Relaxed surfaces of Nb2AlC (P63/mmc)

Miller indices refer to the conventional cell with roughly a = 3.1 Å, c = 13.9 Å. A slab's termination, or an adsorbate's site, needn't be the most stable one. Unless it was free, the lattice is the bulk crystal's, which may come from another functional.

A (0001) slab with F added as an adsorbate (Al8C8FNb16), relaxed in r2SCAN with the first 16 atoms held:
33
Lattice="6.2071 0 0 -3.1036 5.3755 0 0 0 26.4937" pbc="T T F"
Al 0 1.792 6.169
Al 3.104 1.792 6.169
Al -1.552 4.48 6.169
Al 1.552 4.48 6.169
Nb 1.552 0.896 8.384
Nb 4.655 0.896 8.384
Nb 0 3.584 8.384
Nb 3.104 3.584 8.384
C 0 0 9.629
C 3.104 0 9.629
C -1.552 2.688 9.629
C 1.552 2.688 9.629
Nb 0 1.792 10.877
Nb 3.104 1.792 10.877
Nb -1.552 4.48 10.877
Nb 1.552 4.48 10.877
Al 1.552 0.89 13.118
Al 4.655 0.896 13.111
Al -0.005 3.587 13.118
Al 3.109 3.587 13.118
Nb -0.003 1.79 15.381
Nb 3.107 1.79 15.381
Nb -1.552 4.48 15.393
Nb 1.552 4.483 15.381
C 1.552 2.688 16.546
C -1.552 2.692 16.642
C -3.1 5.373 16.642
C -0.004 5.373 16.642
Nb 1.552 0.943 17.803
Nb 4.655 0.896 17.773
Nb 0.041 3.56 17.803
Nb 3.063 3.56 17.803
F -1.552 4.48 19.118

A (0001) slab with F added as an adsorbate (Al8C8FNb16), relaxed in r2SCAN with the first 16 atoms held:
33
Lattice="6.2071 0 0 -3.1036 5.3755 0 0 0 26.4937" pbc="T T F"
Al 0 1.792 6.169
Al 3.104 1.792 6.169
Al -1.552 4.48 6.169
Al 1.552 4.48 6.169
Nb 1.552 0.896 8.384
Nb 4.655 0.896 8.384
Nb 0 3.584 8.384
Nb 3.104 3.584 8.384
C 0 0 9.629
C 3.104 0 9.629
C -1.552 2.688 9.629
C 1.552 2.688 9.629
Nb 0 1.792 10.877
Nb 3.104 1.792 10.877
Nb -1.552 4.48 10.877
Nb 1.552 4.48 10.877
Al 1.553 0.896 13.122
Al 4.654 0.896 13.122
Al 0 3.584 13.12
Al 3.104 3.583 13.122
Nb 0 1.799 15.369
Nb 3.104 1.792 15.369
Nb -1.545 4.476 15.369
Nb 1.545 4.476 15.369
C 0 0 16.595
C 3.104 0.001 16.641
C 1.553 2.687 16.641
C 4.654 2.687 16.641
Nb 1.542 0.89 17.837
Nb 4.666 0.89 17.837
Nb 0 3.584 17.81
Nb 3.104 3.595 17.837
F 0 0 19.245

A (0001) slab with F added as an adsorbate (Al8C8FNb16), relaxed in r2SCAN with the first 16 atoms held:
33
Lattice="6.2071 0 0 -3.1036 5.3755 0 0 0 26.4937" pbc="T T F"
Al 0 1.792 6.169
Al 3.104 1.792 6.169
Al -1.552 4.48 6.169
Al 1.552 4.48 6.169
Nb 1.552 0.896 8.384
Nb 4.655 0.896 8.384
Nb 0 3.584 8.384
Nb 3.104 3.584 8.384
C 0 0 9.629
C 3.104 0 9.629
C -1.552 2.688 9.629
C 1.552 2.688 9.629
Nb 0 1.792 10.877
Nb 3.104 1.792 10.877
Nb -1.552 4.48 10.877
Nb 1.552 4.48 10.877
Al 1.552 0.896 13.111
Al 4.655 0.903 13.115
Al -0.006 3.58 13.115
Al 3.109 3.58 13.115
Nb 1.552 4.48 15.348
Nb 0.014 1.784 15.374
Nb 3.089 1.784 15.374
Nb -1.552 4.496 15.374
C 0.002 0.001 16.635
C 3.102 0.001 16.635
C -1.552 2.688 16.583
C 1.552 2.685 16.635
Nb 4.655 0.91 17.761
Nb -0.012 3.577 17.761
Nb 3.116 3.577 17.761
Nb 1.552 0.896 18.012
F 1.552 0.896 19.903
